Relaxed structures: Pnma YCrO3(110) on R-3c Ga2O3(10-11)

1 cell of YCrO3(110) on 2 of Ga2O3(10-11), with [001] along [1-210]; the film is strained by +0.7% and −4.6% in the plane and +1.8% along its normal. The learned potential PET-MAD placed the film on the substrate, for up to three pairs of terminations. DFT then relaxed up to 6 Å on each side of the interface, with the rest of the substrate held and the rest of the film rigid, and the same atoms of each slab alone.

The interface (18 Cr, 36 Ga, 108 O and 18 Y atoms), relaxed in r2SCAN+rVV10:
180
Lattice="4.9855 0 0 0 9.3991 0 0 0 53.76" pbc="T T F"
O 1.039 4.528 7.172
O 3.531 9.228 7.172
Ga 2.547 3.928 7.915
Ga 0.054 8.627 7.915
O 3.785 2.564 8.024
O 1.293 7.264 8.024
Ga 2.792 0.969 8.38
Ga 0.299 5.668 8.38
O 0.962 0.725 8.663
O 3.454 5.424 8.663
O 1.707 3.15 9.478
O 4.2 7.849 9.478
Ga 0.027 2.318 9.577
Ga 2.52 7.018 9.577
O 3.581 0.952 10.143
O 1.088 5.652 10.143
Ga 2.489 4.293 10.726
Ga 4.981 8.993 10.726
O 4.247 3.575 10.918
O 1.755 8.275 10.918
O 0.776 1.322 11.385
O 3.269 6.022 11.385
Ga 2.5 0.604 11.741
Ga 0.008 5.304 11.741
O 1.485 3.942 12.261
O 3.978 8.642 12.261
Ga 0 2.582 12.635
Ga 2.493 7.282 12.635
O 3.249 1.837 13.01
O 0.756 6.537 13.01
O 4.229 4.328 13.449
O 1.736 9.028 13.449
Ga 2.493 3.583 13.825
Ga 0 8.283 13.825
O 0.98 2.238 14.257
O 3.473 6.938 14.257
Ga 2.493 0.894 14.69
Ga 0 5.593 14.69
O 4.229 0.149 15.065
O 1.736 4.848 15.065
O 3.249 2.64 15.504
O 0.756 7.339 15.504
Ga 0 1.895 15.88
Ga 2.493 6.594 15.88
O 1.513 0.55 16.312
O 4.005 5.249 16.312
Ga 2.493 3.905 16.745
Ga 0 8.604 16.745
O 0.756 3.159 17.12
O 3.249 7.859 17.12
O 4.229 0.951 17.559
O 1.736 5.65 17.559
Ga 2.493 0.206 17.935
Ga 0 4.905 17.935
O 3.473 3.561 18.367
O 0.98 8.26 18.367
Ga 0 2.216 18.8
Ga 2.493 6.915 18.8
O 1.736 1.471 19.175
O 4.229 6.17 19.175
O 0.756 3.962 19.614
O 3.249 8.661 19.614
Ga 2.485 3.21 19.964
Ga 0.003 7.937 20.014
O 4.008 1.874 20.409
O 1.497 6.591 20.409
Ga 2.489 0.52 20.849
Ga 4.969 5.235 20.847
O 3.246 4.473 21.22
O 0.773 9.172 21.261
O 1.733 2.241 21.637
O 4.191 6.971 21.706
Ga 0.007 1.511 22.017
Ga 2.442 6.255 22.032
O 0.994 4.903 22.428
O 3.517 0.213 22.456
Ga 2.541 3.518 22.824
Ga 4.966 8.18 23.042
O 4.199 2.7 23.308
O 1.655 7.386 23.342
O 0.84 0.473 23.837
O 3.327 5.177 23.813
Ga 2.658 0.073 24.121
Ga 0.118 4.591 24.125
O 1.454 3.175 24.297
O 3.791 8.001 24.556
Ga 2.606 6.574 24.92
Ga 0.041 1.851 24.951
O 0.969 5.688 25.425
O 3.374 1.105 25.533
O 4.537 3.677 26.072
Y 2.394 3.715 26.18
O 1.106 1.732 26.45
O 3.226 6.045 26.597
Cr 4.952 5.403 27.176
Cr 2.356 0.598 27.312
O 1.414 4.357 28.002
Y 0.045 2.454 28.22
O 0.468 6.962 28.18
O 2.874 2.135 28.328
O 3.315 8.775 28.439
O 0.938 0.385 28.556
Y 2.58 6.659 28.683
O 3.988 4.653 28.817
Cr 4.947 8.37 29.429
Cr 2.433 3.728 29.541
O 0.916 2.742 30.226
Y 2.337 0.732 30.319
O 1.963 5.331 30.492
O 4.018 7.053 30.619
O 1.516 8.052 30.652
O 4.458 0.409 30.778
Y 4.82 4.981 30.974
O 3.397 3.005 31.094
Cr 4.946 2.027 31.784
Cr 2.459 6.739 31.76
O 1.53 1.064 32.401
Y 0.086 8.504 32.555
O 0.47 3.658 32.751
O 3.381 5.38 32.899
O 0.889 6.421 32.893
O 2.962 8.141 33.048
Y 2.578 3.297 33.242
O 4.024 1.336 33.394
Cr 2.455 0.377 34.032
Cr 4.945 5.078 34.031
O 0.886 8.815 34.67
Y 2.33 6.855 34.822
O 1.946 2.01 35.017
O 4.019 3.733 35.166
O 1.525 4.773 35.161
O 4.439 6.495 35.315
Y 4.823 1.65 35.508
O 3.379 9.091 35.662
Cr 2.455 3.43 36.299
Cr 4.947 8.13 36.3
O 1.53 7.169 36.937
Y 0.086 5.209 37.091
O 0.47 0.363 37.287
O 3.381 2.086 37.434
O 0.889 3.127 37.429
O 2.962 4.847 37.583
Y 2.578 0.003 37.777
O 4.024 7.441 37.929
Cr 4.945 1.784 38.566
Cr 2.455 6.482 38.568
O 0.886 5.521 39.205
Y 2.33 3.56 39.358
O 1.946 8.115 39.553
O 4.019 0.438 39.701
O 1.525 1.478 39.697
O 4.439 3.201 39.851
Y 4.823 7.755 40.044
O 3.379 5.796 40.197
Cr 2.455 0.136 40.834
Cr 4.947 4.836 40.835
O 1.503 3.852 41.421
Y 0.078 1.876 41.607
O 0.464 6.482 41.816
O 3.434 8.226 41.988
O 0.916 9.217 41.998
O 2.945 1.565 42.098
Y 2.586 6.163 42.254
O 3.984 4.178 42.448
Cr 2.414 3.219 43.01
Cr 4.963 7.907 43.238
O 0.854 2.292 43.683
Y 2.377 0.307 43.955
O 1.815 4.85 44.006
O 4.054 6.483 44.182
O 1.633 7.6 44.226
O 4.463 9.361 44.456
O 3.345 2.58 44.641
Y 4.732 4.397 44.565
Cr 2.47 6.282 45.17
Cr 0.112 1.498 45.288
O 1.756 0.916 46.022
O 0.14 3.024 46.45
O 2.906 5.094 46.437
Y 2.448 2.942 46.577

The strained slab of Pnma YCrO3(110) alone (18 Cr, 54 O and 18 Y atoms), relaxed in r2SCAN+rVV10:
90
Lattice="4.9855 0 0 0 9.3991 0 0 0 33.6" pbc="T T F"
Y 2.413 4.103 6.528
O 1.721 2.036 6.736
O 4.535 3.903 6.701
O 3.155 6.141 7.108
Cr 4.762 5.497 7.838
Cr 2.344 0.756 7.904
O 1.484 4.468 8.45
Y 0.133 2.61 8.508
O 0.368 7.077 8.702
O 0.828 0.505 8.917
O 3.002 2.136 9.019
O 3.223 8.844 8.996
Y 2.485 6.754 9.172
O 4.021 4.701 9.38
Cr 4.874 8.482 9.943
Cr 2.433 3.783 10.052
O 0.866 2.811 10.658
Y 2.301 0.822 10.832
O 1.934 5.415 10.983
O 3.98 7.151 11.123
O 1.462 8.148 11.146
O 4.419 0.495 11.3
Y 4.799 5.079 11.504
O 3.351 3.11 11.632
Cr 4.912 2.123 12.271
Cr 2.423 6.834 12.259
O 1.496 1.16 12.907
Y 0.051 8.6 13.06
O 0.436 3.754 13.256
O 3.347 5.476 13.404
O 0.854 6.517 13.398
O 2.928 8.237 13.553
Y 2.544 3.394 13.747
O 3.99 1.433 13.899
Cr 2.421 0.474 14.537
Cr 4.911 5.174 14.536
O 0.852 8.912 15.175
Y 2.295 6.951 15.328
O 1.912 2.107 15.522
O 3.985 3.829 15.671
O 1.491 4.869 15.666
O 4.405 6.591 15.82
Y 4.789 1.746 16.014
O 3.345 9.187 16.167
Cr 2.421 3.527 16.804
Cr 4.913 8.227 16.805
O 1.496 7.265 17.442
Y 0.051 5.306 17.596
O 0.436 0.46 17.792
O 3.347 2.182 17.939
O 0.854 3.223 17.934
O 2.928 4.943 18.088
Y 2.544 0.099 18.282
O 3.99 7.538 18.434
Cr 4.911 1.88 19.072
Cr 2.421 6.579 19.073
O 0.852 5.617 19.71
Y 2.295 3.657 19.863
O 1.912 8.211 20.058
O 3.985 0.535 20.206
O 1.491 1.575 20.202
O 4.405 3.297 20.356
Y 4.789 7.851 20.549
O 3.345 5.893 20.702
Cr 2.421 0.232 21.34
Cr 4.913 4.933 21.341
O 1.468 3.949 21.926
Y 0.044 1.972 22.112
O 0.43 6.578 22.321
O 3.399 8.323 22.494
O 0.882 9.314 22.503
O 2.911 1.661 22.604
Y 2.552 6.26 22.759
O 3.95 4.274 22.953
Cr 2.38 3.315 23.515
Cr 4.929 8.004 23.744
O 0.82 2.389 24.188
Y 2.342 0.403 24.461
O 1.78 4.947 24.511
O 4.019 6.58 24.687
O 1.599 7.696 24.732
O 4.429 0.059 24.961
O 3.31 2.676 25.146
Y 4.698 4.494 25.07
Cr 2.435 6.378 25.675
Cr 0.077 1.594 25.793
O 1.721 1.013 26.527
O 2.872 5.191 26.942
O 0.106 3.12 26.955
Y 2.414 3.038 27.082

The interface (18 Cr, 36 Ga, 108 O and 18 Y atoms), relaxed in r2SCAN+rVV10:
180
Lattice="4.9855 0 0 0 9.3991 0 0 0 53.76" pbc="T T F"
O 1.039 4.528 7.177
O 3.531 9.228 7.177
Ga 2.547 3.928 7.921
Ga 0.054 8.627 7.921
O 3.785 2.564 8.029
O 1.293 7.264 8.029
Ga 2.792 0.969 8.385
Ga 0.299 5.668 8.385
O 0.962 0.725 8.668
O 3.454 5.424 8.668
O 1.707 3.15 9.484
O 4.2 7.849 9.484
Ga 0.027 2.318 9.583
Ga 2.52 7.018 9.583
O 3.581 0.952 10.148
O 1.088 5.652 10.148
Ga 2.489 4.293 10.731
Ga 4.981 8.993 10.731
O 4.247 3.575 10.923
O 1.755 8.275 10.923
O 0.776 1.322 11.39
O 3.269 6.022 11.39
Ga 2.5 0.604 11.746
Ga 0.008 5.304 11.746
O 1.485 3.942 12.266
O 3.978 8.642 12.266
Ga 0 2.582 12.64
Ga 2.493 7.282 12.64
O 3.249 1.837 13.015
O 0.756 6.537 13.015
O 4.229 4.328 13.454
O 1.736 9.028 13.454
Ga 2.493 3.583 13.83
Ga 0 8.283 13.83
O 0.98 2.238 14.262
O 3.473 6.938 14.262
Ga 2.493 0.894 14.695
Ga 0 5.593 14.695
O 4.229 0.149 15.071
O 1.736 4.848 15.071
O 3.249 2.64 15.509
O 0.756 7.339 15.509
Ga 0 1.895 15.885
Ga 2.493 6.594 15.885
O 1.513 0.55 16.318
O 4.005 5.249 16.318
Ga 2.493 3.905 16.75
Ga 0 8.604 16.75
O 0.756 3.159 17.126
O 3.249 7.859 17.126
O 4.229 0.951 17.565
O 1.736 5.65 17.565
Ga 2.493 0.206 17.94
Ga 0 4.905 17.94
O 3.473 3.561 18.373
O 0.98 8.26 18.373
Ga 0 2.216 18.805
Ga 2.493 6.915 18.805
O 1.736 1.471 19.181
O 4.229 6.17 19.181
O 0.756 3.962 19.62
O 3.249 8.661 19.62
Ga 2.495 3.23 20.021
Ga 4.981 7.913 19.972
O 3.991 1.878 20.412
O 1.52 6.575 20.412
Ga 4.983 5.225 20.846
Ga 2.485 0.524 20.864
O 0.759 9.163 21.212
O 3.269 4.478 21.277
O 1.706 2.283 21.687
O 4.242 6.942 21.663
Ga 4.956 1.516 22.01
Ga 2.506 6.235 22.024
O 1.031 4.939 22.45
O 3.495 0.158 22.453
Ga 0.067 8.208 22.872
Ga 2.466 3.498 23.023
O 4.113 2.651 23.311
O 1.759 7.419 23.321
O 0.865 0.518 23.691
O 3.332 5.174 23.887
Ga 0.162 4.809 24.099
Ga 2.606 9.231 24.149
O 4.028 7.837 24.407
O 1.265 3.336 24.519
Ga 0.101 1.846 24.791
Ga 2.584 6.557 25.05
O 3.531 0.918 25.487
O 0.862 5.87 25.498
O 1.982 8.401 25.903
O 0.859 1.415 26.417
Y 4.836 8.335 26.388
O 3.545 6.295 26.652
Cr 2.404 0.535 27.131
Cr 0.164 5.359 27.264
O 1.546 4.262 27.919
O 0.616 6.951 28.148
Y 0.181 2.37 28.22
O 3.544 8.701 28.299
O 3.007 1.992 28.398
O 1.07 0.231 28.533
Y 2.725 6.565 28.691
O 4.14 4.578 28.796
Cr 2.556 3.629 29.438
Cr 0.098 8.306 29.499
O 1.05 2.636 30.21
Y 2.48 0.691 30.265
O 2.082 5.242 30.458
O 4.158 6.952 30.606
O 1.674 7.968 30.628
O 4.582 0.307 30.779
Y 4.95 4.855 30.965
O 3.53 2.918 31.071
Cr 2.593 6.634 31.748
Cr 0.097 1.932 31.775
O 1.67 0.967 32.389
Y 0.225 8.406 32.542
O 0.609 3.56 32.738
O 3.52 5.282 32.886
O 1.028 6.323 32.88
O 3.102 8.043 33.035
Y 2.717 3.2 33.229
O 4.163 1.239 33.381
Cr 2.594 0.28 34.019
Cr 0.099 4.981 34.018
O 1.026 8.718 34.657
Y 2.469 6.757 34.809
O 2.085 1.913 35.004
O 1.664 4.675 35.148
O 4.158 3.635 35.153
O 4.578 6.397 35.302
Y 4.962 1.552 35.495
O 3.518 8.993 35.649
Cr 2.594 3.333 36.286
Cr 0.101 8.033 36.287
O 1.67 7.071 36.924
Y 0.225 5.112 37.078
O 0.609 0.266 37.274
O 3.52 1.988 37.421
O 1.028 3.029 37.416
O 3.102 4.749 37.57
Y 2.717 9.305 37.764
O 4.163 7.344 37.916
Cr 0.099 1.686 38.553
Cr 2.594 6.385 38.555
O 1.026 5.424 39.192
Y 2.469 3.463 39.345
O 2.085 8.018 39.54
O 4.158 0.341 39.688
O 1.664 1.381 39.684
O 4.578 3.103 39.838
Y 4.962 7.657 40.031
O 3.518 5.699 40.184
Cr 2.594 0.039 40.821
Cr 0.101 4.739 40.823
O 1.689 3.769 41.46
Y 0.245 1.844 41.614
O 0.593 6.361 41.796
O 3.503 8.062 41.884
O 1.014 9.158 41.96
O 3.122 1.43 42.197
Y 2.704 5.981 42.285
O 4.203 4.037 42.455
Cr 0.017 7.793 43.041
Cr 2.672 3.083 43.145
O 1.074 2.16 43.754
Y 2.322 0.152 44.006
O 2.167 4.687 44.102
O 1.567 7.497 44.125
O 4.077 6.428 44.163
O 4.409 9.149 44.34
Y 0.032 4.438 44.588
O 3.651 2.577 44.931
Cr 4.981 1.387 45.149
Cr 2.449 6.267 45.342
O 1.195 0.443 46.076
Y 0.131 7.768 46.146
O 0.859 5.694 46.188
O 3.074 7.46 46.568

The strained slab of Pnma YCrO3(110) alone (18 Cr, 54 O and 18 Y atoms), relaxed in r2SCAN+rVV10:
90
Lattice="4.9855 0 0 0 9.3991 0 0 0 33.6" pbc="T T F"
O 2.088 8.779 6.508
O 4.302 1.111 6.902
Y 0.02 8.46 6.927
O 3.915 6.433 7.07
Cr 2.698 0.553 7.76
Cr 0.164 5.426 7.955
O 1.556 4.187 8.326
Y 0.17 2.339 8.551
O 0.731 7.032 8.707
O 1.061 0.32 8.93
O 3.546 8.729 8.948
O 3.06 2.066 9.061
Y 2.825 6.627 9.114
O 4.145 4.63 9.311
Cr 2.525 3.674 9.968
Cr 0.144 8.391 10.034
O 0.984 2.707 10.67
Y 2.468 0.77 10.811
O 2.065 5.351 10.91
O 4.172 7.018 11.096
O 1.679 8.074 11.178
O 4.584 0.385 11.299
Y 4.951 4.921 11.489
O 3.49 3.015 11.622
Cr 2.589 6.716 12.245
Cr 0.084 2.018 12.279
O 1.663 1.05 12.905
Y 0.218 8.49 13.059
O 0.602 3.644 13.255
O 3.514 5.366 13.402
O 1.021 6.407 13.397
O 3.095 8.127 13.552
Y 2.711 3.284 13.745
O 4.156 1.323 13.897
Cr 2.587 0.364 14.536
Cr 0.092 5.064 14.535
O 1.019 8.802 15.174
Y 2.462 6.841 15.326
O 2.079 1.997 15.521
O 4.152 3.719 15.669
O 1.657 4.759 15.665
O 4.572 6.481 15.819
Y 4.956 1.636 16.012
O 3.511 9.077 16.165
Cr 2.587 3.417 16.802
Cr 0.094 8.117 16.804
O 1.663 7.155 17.441
Y 0.218 5.196 17.594
O 0.602 0.35 17.79
O 3.514 2.072 17.938
O 1.021 3.113 17.932
O 3.095 4.833 18.087
Y 2.711 9.388 18.281
O 4.156 7.428 18.433
Cr 0.092 1.77 19.07
Cr 2.587 6.468 19.071
O 1.019 5.508 19.709
Y 2.462 3.547 19.861
O 2.079 8.101 20.056
O 4.152 0.425 20.205
O 1.657 1.465 20.201
O 4.572 3.187 20.354
Y 4.956 7.741 20.548
O 3.511 5.783 20.701
Cr 2.587 0.122 21.338
Cr 0.094 4.823 21.339
O 1.682 3.853 21.977
Y 0.238 1.928 22.131
O 0.586 6.445 22.313
O 3.496 8.146 22.401
O 1.007 9.242 22.477
O 3.115 1.514 22.714
Y 2.697 6.065 22.801
O 4.196 4.121 22.972
Cr 0.011 7.877 23.558
Cr 2.666 3.167 23.662
O 1.067 2.244 24.271
Y 2.315 0.236 24.523
O 2.16 4.771 24.619
O 1.56 7.581 24.642
O 4.07 6.511 24.679
O 4.402 9.233 24.856
Y 0.025 4.522 25.105
O 3.644 2.661 25.448
Cr 4.974 1.471 25.666
Cr 2.443 6.351 25.859
O 1.188 0.526 26.593
O 0.852 5.778 26.704
Y 0.125 7.852 26.663
O 3.067 7.544 27.085
